Relaxed structures from a DFT study of V on Mo's site at the 1/2⟨111⟩ screw dislocation in Mo (Im-3m)

They can include metastable forms and reference structures, such as a clean host or a free molecule. Learned potentials proposed many of the starting structures, and made any amorphous part.

The defect in the dipole's cell (Mo692V), relaxed in PBEsol with the first 510 atoms held:
693
Lattice="26.8772 -24.396 1.3538 26.8772 24.396 -1.3538 0 0 8.1315" pbc="T T T"
Mo 27.551 21.079 -1.038
Mo 37.763 12.198 -0.619
Mo 14.741 12.197 -0.55
Mo 18.612 9.994 -0.378
Mo 33.944 9.976 -0.445
Mo 18.611 14.401 -0.379
Mo 33.944 14.419 -0.445
Mo 18.619 5.584 -0.28
Mo 22.465 7.778 -0.258
Mo 30.125 7.75 -0.296
Mo 26.304 9.98 -0.275
Mo 22.466 12.197 -0.3
Mo 30.128 12.197 -0.337
Mo 26.304 14.414 -0.275
Mo 22.464 16.616 -0.258
Mo 30.125 16.645 -0.294
Mo 30.104 3.303 -0.164
Mo 26.291 5.543 -0.197
Mo 26.291 18.851 -0.195
Mo 30.104 21.093 -0.162
Mo 18.591 1.157 -0.052
Mo 9.552 3.385 -0.087
Mo 22.445 3.35 -0.132
Mo 44.13 5.527 -0.096
Mo 26.25 1.105 -0.048
Mo 26.25 23.29 -0.046
Mo 40.315 3.336 0.076
Mo 9.573 7.785 0.066
Mo 33.864 -3.379 0.217
Mo 18.54 -3.298 0.217
Mo 37.721 -1.165 0.218
Mo 14.756 -1.093 0.219
Mo 40.31 7.77 0.152
Mo 46.767 -3.369 0.291
Mo 13.46 5.582 0.335
Mo 13.452 9.99 0.295
Mo 36.489 9.981 0.348
Mo 36.489 14.414 0.348
Mo 42.921 -1.168 0.367
Mo 4.481 -1.073 0.375
Mo 50.574 -1.123 0.409
Mo 36.49 5.544 0.408
Mo 14.707 -5.544 0.492
Mo 46.715 1.072 0.525
Mo 8.275 1.167 0.533
Mo 17.328 7.789 0.514
Mo 32.672 7.75 0.537
Mo 17.321 12.197 0.467
Mo 32.672 12.197 0.495
Mo 32.671 16.646 0.538
Mo 37.745 -9.991 0.606
Mo 37.737 -5.582 0.565
Mo 21.183 9.991 0.593
Mo 28.854 9.975 0.601
Mo 25.027 12.197 0.622
Mo 21.183 14.403 0.593
Mo 28.854 14.42 0.602
Mo 10.887 -7.77 0.749
Mo 36.44 1.092 0.681
Mo 13.476 1.164 0.683
Mo 32.656 3.297 0.683
Mo 17.332 3.379 0.684
Mo 28.844 5.531 0.683
Mo 21.181 5.573 0.682
Mo 25.023 7.767 0.661
Mo 25.022 16.627 0.661
Mo 21.18 18.821 0.681
Mo 28.843 18.864 0.685
Mo 41.624 -7.786 0.834
Mo 10.882 -3.336 0.824
Mo 28.804 1.088 0.845
Mo 24.998 3.333 0.777
Mo 42.866 3.307 0.773
Mo 8.274 5.585 0.841
Mo 24.997 21.062 0.779
Mo 24.946 -1.106 0.948
Mo 21.143 1.14 0.86
Mo 42.856 7.758 0.922
Mo 7.066 -5.528 0.996
Mo 41.644 -3.385 0.987
Mo 32.605 -1.158 0.952
Mo 17.288 -1.068 1.019
Mo 45.495 -5.585 1.072
Mo 39.037 1.108 1.125
Mo 12.16 3.405 1.129
Mo 39.036 5.555 1.128
Mo 12.16 7.783 1.13
Mo 39.037 9.986 1.128
Mo 49.321 -3.351 1.222
Mo 7.031 -1.067 1.238
Mo 17.254 -5.528 1.26
Mo 36.428 -3.385 1.264
Mo 45.468 -1.158 1.301
Mo 35.217 7.758 1.334
Mo 16.033 9.992 1.327
Mo 35.216 12.198 1.302
Mo 16.033 14.403 1.326
Mo 35.217 16.638 1.335
Mo 36.449 -7.785 1.418
Mo 13.438 -3.337 1.432
Mo 3.176 1.141 1.397
Mo 49.269 1.088 1.41
Mo 16.046 5.584 1.418
Mo 31.4 9.973 1.448
Mo 31.4 14.422 1.449
Mo 13.434 -12.198 1.52
Mo 13.433 -7.771 1.506
Mo 35.207 3.307 1.482
Mo 31.394 5.524 1.536
Mo 19.9 7.787 1.502
Mo 23.747 9.985 1.53
Mo 19.897 12.197 1.456
Mo 27.58 12.197 1.513
Mo 23.747 14.409 1.53
Mo 19.899 16.607 1.502
Mo 31.394 18.871 1.538
Mo 40.328 -9.991 1.648
Mo 41.633 1.091 1.572
Mo 10.846 1.166 1.581
Mo 45.417 3.297 1.571
Mo 6.988 3.379 1.576
Mo 19.891 3.368 1.649
Mo 23.737 5.558 1.61
Mo 27.576 7.757 1.552
Mo 27.576 16.637 1.553
Mo 23.736 18.836 1.611
Mo 40.336 -5.583 1.687
Mo 31.358 1.073 1.729
Mo 16.045 1.166 1.726
Mo 27.551 3.316 1.671
Mo 27.551 21.079 1.672
Mo 27.5 -23.273 1.845
Mo 9.613 -5.544 1.763
Mo 27.5 -1.123 1.845
Mo 23.697 1.122 1.766
Mo 41.583 5.543 1.848
Mo 44.204 -7.79 1.866
Mo 35.151 -1.167 1.885
Mo 19.838 -1.074 1.882
Mo 10.861 5.582 1.923
Mo 41.585 9.981 1.909
Mo 44.208 -3.379 2.035
Mo 5.78 -3.297 2.04
Mo 40.35 -1.167 2.029
Mo 9.564 -1.092 2.039
Mo 15.989 -3.308 2.129
Mo 37.763 7.77 2.105
Mo 37.763 12.198 2.091
Mo 35.15 -5.585 2.193
Mo 1.927 -1.089 2.201
Mo 48.02 -1.142 2.214
Mo 37.759 3.336 2.178
Mo 14.747 7.785 2.193
Mo 14.741 12.197 2.161
Mo 15.98 -7.759 2.277
Mo 51.823 1.105 2.303
Mo 5.729 1.157 2.31
Mo 14.768 3.384 2.347
Mo 18.612 9.994 2.332
Mo 33.944 9.976 2.265
Mo 18.611 14.401 2.332
Mo 33.944 14.419 2.266
Mo 44.165 1.067 2.373
Mo 33.943 5.527 2.351
Mo 18.619 5.584 2.431
Mo 30.125 7.75 2.415
Mo 26.304 9.98 2.436
Mo 22.466 12.197 2.411
Mo 30.128 12.197 2.373
Mo 26.304 14.414 2.436
Mo 30.125 16.645 2.417
Mo 39.037 -12.198 2.483
Mo 12.16 -9.986 2.483
Mo 39.036 -7.784 2.481
Mo 12.16 -5.555 2.483
Mo 39.037 -3.406 2.482
Mo 12.159 -1.109 2.486
Mo 30.104 3.303 2.546
Mo 26.291 5.543 2.514
Mo 22.465 7.778 2.452
Mo 22.464 16.616 2.452
Mo 26.291 18.851 2.515
Mo 30.104 21.093 2.549
Mo 33.908 1.067 2.592
Mo 9.552 3.385 2.624
Mo 22.445 3.35 2.579
Mo 44.13 5.527 2.615
Mo 26.25 1.105 2.663
Mo 18.591 1.157 2.659
Mo 26.25 23.29 2.665
Mo 42.922 -5.586 2.769
Mo 8.331 -3.307 2.838
Mo 22.392 -1.089 2.766
Mo 30.053 -1.141 2.751
Mo 40.315 3.336 2.786
Mo 9.573 7.785 2.777
Mo 33.864 -3.379 2.928
Mo 18.54 -3.298 2.928
Mo 37.721 -1.165 2.929
Mo 14.756 -1.093 2.93
Mo 40.31 7.77 2.862
Mo 46.767 -3.369 3.001
Mo 13.46 5.582 3.046
Mo 13.452 9.99 3.005
Mo 42.921 -1.168 3.078
Mo 4.481 -1.073 3.086
Mo 50.574 -1.123 3.12
Mo 36.49 5.544 3.118
Mo 36.489 9.981 3.058
Mo 36.489 14.414 3.059
Mo 14.707 -5.544 3.203
Mo 46.715 1.072 3.236
Mo 8.275 1.167 3.243
Mo 17.328 7.789 3.224
Mo 32.672 7.75 3.247
Mo 17.321 12.197 3.178
Mo 32.672 12.197 3.205
Mo 32.671 16.646 3.249
Mo 37.745 -14.406 3.317
Mo 14.708 -9.982 3.263
Mo 37.745 -9.991 3.316
Mo 37.737 -5.582 3.276
Mo 21.183 9.991 3.303
Mo 28.854 9.975 3.312
Mo 25.027 12.197 3.332
Mo 21.183 14.403 3.303
Mo 28.854 14.42 3.313
Mo 36.441 1.092 3.392
Mo 13.476 1.164 3.394
Mo 32.656 3.297 3.394
Mo 17.332 3.379 3.394
Mo 28.844 5.531 3.393
Mo 21.181 5.573 3.393
Mo 25.023 7.767 3.371
Mo 25.022 16.627 3.372
Mo 21.18 18.821 3.392
Mo 28.844 18.864 3.396
Mo 10.887 -7.77 3.459
Mo 41.624 -7.786 3.545
Mo 10.882 -3.336 3.535
Mo 24.998 3.333 3.488
Mo 42.866 3.307 3.483
Mo 24.997 21.062 3.489
Mo 21.143 1.14 3.571
Mo 28.804 1.088 3.556
Mo 8.274 5.585 3.552
Mo 42.856 7.758 3.633
Mo 7.066 -5.528 3.707
Mo 41.644 -3.385 3.697
Mo 32.605 -1.158 3.663
Mo 17.288 -1.068 3.73
Mo 24.946 -1.106 3.658
Mo 45.495 -5.585 3.782
Mo 39.037 1.108 3.835
Mo 12.16 3.405 3.839
Mo 39.036 5.555 3.839
Mo 12.16 7.783 3.84
Mo 39.037 9.986 3.839
Mo 49.321 -3.351 3.932
Mo 7.031 -1.067 3.949
Mo 17.254 -5.528 3.97
Mo 36.429 -3.385 3.975
Mo 45.468 -1.158 4.011
Mo 35.217 7.758 4.045
Mo 16.033 9.992 4.037
Mo 35.216 12.198 4.013
Mo 16.033 14.403 4.036
Mo 35.217 16.638 4.045
Mo 36.449 -7.785 4.129
Mo 13.438 -3.337 4.143
Mo 3.176 1.141 4.108
Mo 49.269 1.088 4.12
Mo 16.046 5.584 4.129
Mo 13.434 -12.198 4.23
Mo 13.433 -7.771 4.217
Mo 35.207 3.307 4.193
Mo 31.394 5.524 4.246
Mo 19.9 7.787 4.213
Mo 23.747 9.985 4.24
Mo 31.4 9.973 4.158
Mo 19.897 12.197 4.166
Mo 27.58 12.197 4.223
Mo 23.747 14.409 4.24
Mo 31.4 14.422 4.159
Mo 19.899 16.607 4.212
Mo 31.394 18.871 4.248
Mo 41.633 1.091 4.283
Mo 10.846 1.166 4.292
Mo 45.417 3.297 4.281
Mo 6.988 3.379 4.286
Mo 23.737 5.558 4.321
Mo 27.576 7.757 4.262
Mo 27.576 16.637 4.264
Mo 23.736 18.836 4.321
Mo 40.328 -9.991 4.359
Mo 40.336 -5.583 4.398
Mo 31.358 1.073 4.439
Mo 16.045 1.166 4.437
Mo 27.551 3.316 4.381
Mo 19.891 3.368 4.359
Mo 27.551 21.079 4.383
Mo 9.613 -5.544 4.473
Mo 23.697 1.122 4.476
Mo 27.5 -23.273 4.556
Mo 44.204 -7.79 4.576
Mo 35.151 -1.167 4.596
Mo 19.838 -1.074 4.593
Mo 27.5 -1.123 4.556
Mo 41.583 5.543 4.558
Mo 10.861 5.582 4.634
Mo 41.585 9.981 4.619
Mo 44.209 -3.379 4.746
Mo 40.351 -1.167 4.739
Mo 9.564 -1.092 4.749
Mo 5.78 -3.298 4.751
Mo 15.989 -3.308 4.839
Mo 37.763 7.77 4.815
Mo 37.763 12.198 4.802
Mo 35.15 -5.585 4.903
Mo 1.927 -1.089 4.911
Mo 48.02 -1.142 4.924
Mo 37.759 3.336 4.889
Mo 14.747 7.785 4.903
Mo 14.741 12.197 4.871
Mo 15.98 -7.759 4.987
Mo 51.823 1.105 5.013
Mo 5.729 1.157 5.021
Mo 18.612 9.994 5.043
Mo 33.944 9.976 4.976
Mo 18.611 14.401 5.042
Mo 33.944 14.419 4.976
Mo 44.165 1.067 5.083
Mo 14.768 3.384 5.058
Mo 33.943 5.527 5.062
Mo 18.619 5.584 5.141
Mo 30.125 7.75 5.125
Mo 26.304 9.98 5.146
Mo 22.466 12.197 5.121
Mo 30.128 12.197 5.084
Mo 26.304 14.414 5.146
Mo 30.125 16.645 5.127
Mo 39.037 -12.198 5.193
Mo 12.16 -9.986 5.193
Mo 39.036 -7.784 5.192
Mo 12.16 -5.555 5.193
Mo 39.037 -3.406 5.193
Mo 12.159 -1.109 5.196
Mo 26.291 5.543 5.224
Mo 22.465 7.778 5.163
Mo 22.464 16.616 5.163
Mo 26.291 18.851 5.226
Mo 33.908 1.067 5.302
Mo 30.104 3.303 5.257
Mo 9.552 3.385 5.334
Mo 22.445 3.35 5.289
Mo 44.13 5.527 5.325
Mo 30.104 21.093 5.259
Mo 26.25 1.105 5.373
Mo 18.591 1.157 5.369
Mo 26.25 23.29 5.375
Mo 42.922 -5.586 5.48
Mo 8.331 -3.307 5.549
Mo 22.392 -1.089 5.476
Mo 30.053 -1.141 5.462
Mo 40.315 3.336 5.497
Mo 9.573 7.785 5.487
Mo 33.864 -3.379 5.638
Mo 18.54 -3.298 5.638
Mo 37.721 -1.164 5.639
Mo 14.756 -1.093 5.64
Mo 40.31 7.77 5.573
Mo 46.767 -3.369 5.712
Mo 13.452 9.99 5.716
Mo 42.921 -1.168 5.788
Mo 4.481 -1.073 5.796
Mo 50.574 -1.123 5.83
Mo 36.49 5.544 5.829
Mo 13.46 5.582 5.756
Mo 36.489 9.981 5.769
Mo 36.489 14.414 5.769
Mo 14.707 -5.544 5.913
Mo 46.715 1.072 5.946
Mo 17.328 7.789 5.935
Mo 17.321 12.197 5.888
Mo 32.672 12.197 5.916
Mo 37.745 -14.406 6.027
Mo 14.708 -9.982 5.973
Mo 37.745 -9.991 6.027
Mo 37.737 -5.582 5.986
Mo 8.275 1.167 5.954
Mo 32.672 7.75 5.958
Mo 21.183 9.991 6.014
Mo 28.854 9.975 6.022
Mo 25.027 12.197 6.043
Mo 21.183 14.403 6.014
Mo 28.854 14.42 6.024
Mo 32.671 16.646 5.96
Mo 36.44 1.092 6.102
Mo 13.476 1.164 6.105
Mo 32.656 3.297 6.104
Mo 17.332 3.379 6.105
Mo 28.844 5.531 6.104
Mo 21.181 5.573 6.103
Mo 25.023 7.767 6.082
Mo 25.022 16.627 6.083
Mo 21.18 18.821 6.103
Mo 28.844 18.864 6.107
Mo 10.887 -7.77 6.17
Mo 10.882 -3.336 6.245
Mo 24.998 3.333 6.198
Mo 42.866 3.307 6.194
Mo 24.997 21.062 6.2
Mo 41.624 -7.786 6.255
Mo 21.143 1.14 6.281
Mo 28.804 1.088 6.266
Mo 8.274 5.585 6.262
Mo 42.856 7.758 6.343
Mo 7.066 -5.528 6.417
Mo 41.644 -3.385 6.408
Mo 32.605 -1.158 6.374
Mo 17.288 -1.068 6.44
Mo 24.946 -1.106 6.369
Mo 45.495 -5.585 6.493
Mo 39.037 1.108 6.546
Mo 39.036 5.555 6.55
Mo 39.037 9.986 6.549
Mo 49.321 -3.351 6.643
Mo 12.16 3.405 6.55
Mo 12.16 7.783 6.551
Mo 17.254 -5.528 6.681
Mo 36.428 -3.385 6.685
Mo 45.468 -1.158 6.722
Mo 7.031 -1.067 6.659
Mo 16.033 9.992 6.748
Mo 35.216 12.198 6.724
Mo 16.033 14.403 6.747
Mo 36.449 -7.785 6.839
Mo 3.176 1.141 6.819
Mo 49.269 1.088 6.83
Mo 16.046 5.584 6.839
Mo 35.217 7.758 6.756
Mo 35.217 16.638 6.756
Mo 13.434 -12.198 6.941
Mo 13.433 -7.771 6.927
Mo 13.438 -3.337 6.854
Mo 35.207 3.307 6.903
Mo 19.9 7.787 6.924
Mo 31.4 9.973 6.869
Mo 19.897 12.197 6.877
Mo 27.58 12.197 6.934
Mo 31.4 14.422 6.87
Mo 19.899 16.607 6.923
Mo 41.633 1.091 6.994
Mo 10.846 1.166 7.003
Mo 45.417 3.297 6.992
Mo 6.988 3.379 6.997
Mo 31.394 5.524 6.957
Mo 23.737 5.558 7.032
Mo 27.576 7.757 6.973
Mo 23.747 9.985 6.951
Mo 23.747 14.409 6.951
Mo 27.576 16.637 6.974
Mo 23.736 18.836 7.032
Mo 31.394 18.871 6.959
Mo 40.328 -9.991 7.069
Mo 40.336 -5.583 7.108
Mo 31.358 1.073 7.149
Mo 16.045 1.166 7.148
Mo 27.551 3.316 7.092
Mo 19.891 3.368 7.07
Mo 9.613 -5.544 7.184
Mo 23.697 1.122 7.187
Mo 27.5 -23.273 7.266
Mo 44.204 -7.79 7.287
Mo 35.152 -1.167 7.306
Mo 19.838 -1.074 7.304
Mo 27.5 -1.123 7.266
Mo 41.583 5.543 7.269
Mo 10.861 5.582 7.345
Mo 41.585 9.981 7.329
Mo 40.351 -1.167 7.449
Mo 44.209 -3.379 7.457
Mo 5.78 -3.297 7.462
Mo 15.989 -3.308 7.55
Mo 9.564 -1.092 7.46
Mo 37.763 7.77 7.526
Mo 35.15 -5.585 7.614
Mo 1.927 -1.089 7.622
Mo 48.02 -1.142 7.634
Mo 37.759 3.336 7.599
Mo 14.747 7.785 7.614
Mo 15.98 -7.759 7.698
Mo 51.823 1.105 7.724
Mo 5.729 1.157 7.732
Mo 44.165 1.067 7.793
Mo 14.768 3.384 7.769
Mo 33.943 5.527 7.772
Mo 39.037 -12.198 7.903
Mo 12.16 -9.986 7.904
Mo 39.036 -7.784 7.902
Mo 12.16 -5.555 7.904
Mo 39.037 -3.406 7.904
Mo 12.159 -1.109 7.907
Mo 33.908 1.067 8.012
Mo 42.922 -5.586 8.191
Mo 22.392 -1.089 8.187
Mo 30.053 -1.141 8.172
Mo 8.33 -3.307 8.26
Mo 37.745 -14.406 8.737
Mo 14.708 -9.982 8.684
Mo 4.43 3.369 0.609
Mo 46.681 5.525 0.719
Mo 28.751 -3.352 1.032
Mo 24.906 -18.85 1.096
Mo 24.906 -5.547 1.098
Mo 21.093 -3.305 1.065
Mo 32.578 -18.811 1.182
Mo 21.073 -16.644 1.194
Mo 28.729 -16.611 1.16
Mo 24.9 -14.403 1.182
Mo 21.076 -12.198 1.239
Mo 28.716 -12.198 1.207
Mo 24.9 -9.992 1.182
Mo 21.073 -7.752 1.196
Mo 28.728 -7.786 1.16
Mo 32.577 -5.585 1.18
Mo 17.254 -14.419 1.345
Mo 32.583 -14.401 1.279
Mo 17.254 -9.978 1.345
Mo 32.582 -9.995 1.279
Mo 36.455 -12.198 1.45
Mo 23.646 -21.078 1.939
Mo 23.645 -3.318 1.941
Mo 27.46 -18.834 2
Mo 27.459 -5.563 2.001
Mo 31.306 -3.369 1.962
Mo 23.623 -16.634 2.058
Mo 31.294 -16.606 2.109
Mo 27.44 -14.393 2.086
Mo 23.635 -12.198 2.103
Mo 27.44 -10.002 2.086
Mo 23.623 -7.762 2.06
Mo 31.294 -7.79 2.109
Mo 19.803 -5.526 2.075
Mo 19.8 -14.421 2.162
Mo 31.295 -12.198 2.155
Mo 19.8 -9.975 2.163
Mo 35.163 -14.403 2.285
Mo 15.982 -12.198 2.308
Mo 35.162 -9.993 2.284
Mo 47.97 3.303 2.419
Mo 26.199 -21.061 2.832
Mo 26.198 -3.335 2.834
Mo 22.354 -18.862 2.926
Mo 30.015 -18.819 2.929
Mo 30.014 -5.577 2.928
Mo 22.354 -5.534 2.929
Mo 26.174 -16.622 2.95
Mo 22.347 -14.418 3.009
Mo 30.008 -14.401 3.018
V 26.168 -12.198 2.989
Mo 22.348 -9.978 3.01
Mo 30.008 -9.995 3.018
Mo 26.174 -7.774 2.951
Mo 18.526 -16.646 3.072
Mo 33.868 -16.606 3.099
Mo 18.528 -12.198 3.116
Mo 33.872 -12.198 3.144
Mo 18.526 -7.751 3.074
Mo 33.867 -7.791 3.097
Mo 4.429 3.369 3.32
Mo 46.681 5.525 3.43
Mo 28.753 -21.044 3.743
Mo 28.751 -3.352 3.743
Mo 24.906 -18.849 3.806
Mo 24.906 -5.548 3.808
Mo 21.092 -3.305 3.776
Mo 32.578 -18.811 3.892
Mo 21.074 -16.644 3.905
Mo 28.73 -16.612 3.869
Mo 24.902 -14.399 3.881
Mo 21.074 -12.198 3.948
Mo 28.713 -12.198 3.907
Mo 24.902 -9.997 3.882
Mo 21.074 -7.753 3.907
Mo 28.729 -7.784 3.869
Mo 32.577 -5.585 3.89
Mo 32.582 -14.401 3.989
Mo 32.582 -9.995 3.989
Mo 17.254 -14.42 4.055
Mo 17.254 -9.978 4.056
Mo 36.455 -12.198 4.161
Mo 23.646 -21.078 4.649
Mo 27.46 -18.834 4.711
Mo 27.459 -5.562 4.711
Mo 31.305 -3.37 4.672
Mo 23.645 -3.318 4.651
Mo 23.624 -16.632 4.767
Mo 31.295 -16.606 4.82
Mo 27.442 -14.397 4.786
Mo 23.63 -12.198 4.803
Mo 27.442 -9.998 4.786
Mo 23.624 -7.764 4.769
Mo 31.295 -7.789 4.819
Mo 19.803 -5.526 4.786
Mo 19.799 -14.422 4.873
Mo 31.293 -12.198 4.864
Mo 19.799 -9.975 4.874
Mo 35.162 -14.403 4.995
Mo 15.982 -12.198 5.019
Mo 35.162 -9.993 4.995
Mo 47.97 3.303 5.13
Mo 26.199 -21.061 5.543
Mo 26.198 -3.335 5.544
Mo 22.354 -18.864 5.636
Mo 30.015 -18.82 5.64
Mo 30.015 -5.576 5.639
Mo 22.353 -5.533 5.639
Mo 26.174 -16.623 5.66
Mo 22.346 -14.418 5.719
Mo 30.009 -14.402 5.728
Mo 26.169 -12.198 5.69
Mo 22.346 -9.978 5.72
Mo 30.009 -9.994 5.728
Mo 26.174 -7.772 5.661
Mo 18.526 -16.646 5.783
Mo 33.868 -16.606 5.809
Mo 18.527 -12.198 5.826
Mo 18.526 -7.751 5.785
Mo 33.867 -7.791 5.808
Mo 33.874 -12.198 5.854
Mo 4.429 3.369 6.03
Mo 46.681 5.525 6.14
Mo 28.753 -21.045 6.453
Mo 24.906 -18.849 6.516
Mo 24.906 -5.547 6.518
Mo 28.751 -3.351 6.453
Mo 21.093 -3.305 6.486
Mo 32.578 -18.811 6.603
Mo 21.074 -16.644 6.615
Mo 28.73 -16.613 6.58
Mo 24.895 -14.412 6.596
Mo 28.727 -12.198 6.621
Mo 24.895 -9.984 6.597
Mo 21.074 -7.753 6.617
Mo 28.729 -7.783 6.58
Mo 32.577 -5.585 6.601
Mo 32.582 -14.401 6.699
Mo 21.073 -12.198 6.659
Mo 32.582 -9.996 6.699
Mo 17.254 -14.42 6.765
Mo 17.254 -9.977 6.766
Mo 36.455 -12.198 6.871
Mo 23.646 -21.079 7.36
Mo 27.46 -18.833 7.422
Mo 27.459 -5.563 7.423
Mo 31.305 -3.37 7.383
Mo 23.645 -3.318 7.362
Mo 23.623 -16.635 7.479
Mo 31.294 -16.606 7.531
Mo 27.447 -14.406 7.503
Mo 23.62 -12.198 7.52
Mo 27.447 -9.989 7.503
Mo 23.622 -7.761 7.481
Mo 31.294 -7.79 7.53
Mo 19.803 -5.526 7.497
Mo 19.799 -14.422 7.584
Mo 31.295 -12.198 7.576
Mo 19.8 -9.975 7.585
Mo 35.163 -14.403 7.706
Mo 15.982 -12.198 7.729
Mo 35.163 -9.993 7.705
Mo 47.97 3.303 7.84
Mo 26.199 -21.061 8.253
Mo 22.354 -18.863 8.347
Mo 30.015 -5.575 8.349
Mo 22.354 -5.533 8.349
Mo 26.198 -3.335 8.255
Mo 30.016 -18.82 8.35
Mo 26.174 -16.623 8.371
Mo 22.347 -14.418 8.431
Mo 30.01 -14.402 8.44
Mo 26.169 -12.198 8.422
Mo 22.347 -9.978 8.431
Mo 30.009 -9.994 8.44
Mo 26.173 -7.772 8.372
Mo 18.526 -16.646 8.493
Mo 33.868 -16.606 8.519
Mo 18.527 -12.198 8.537
Mo 18.526 -7.751 8.495
Mo 33.867 -7.791 8.518
Mo 33.873 -12.198 8.565
Mo 28.753 -21.044 9.164
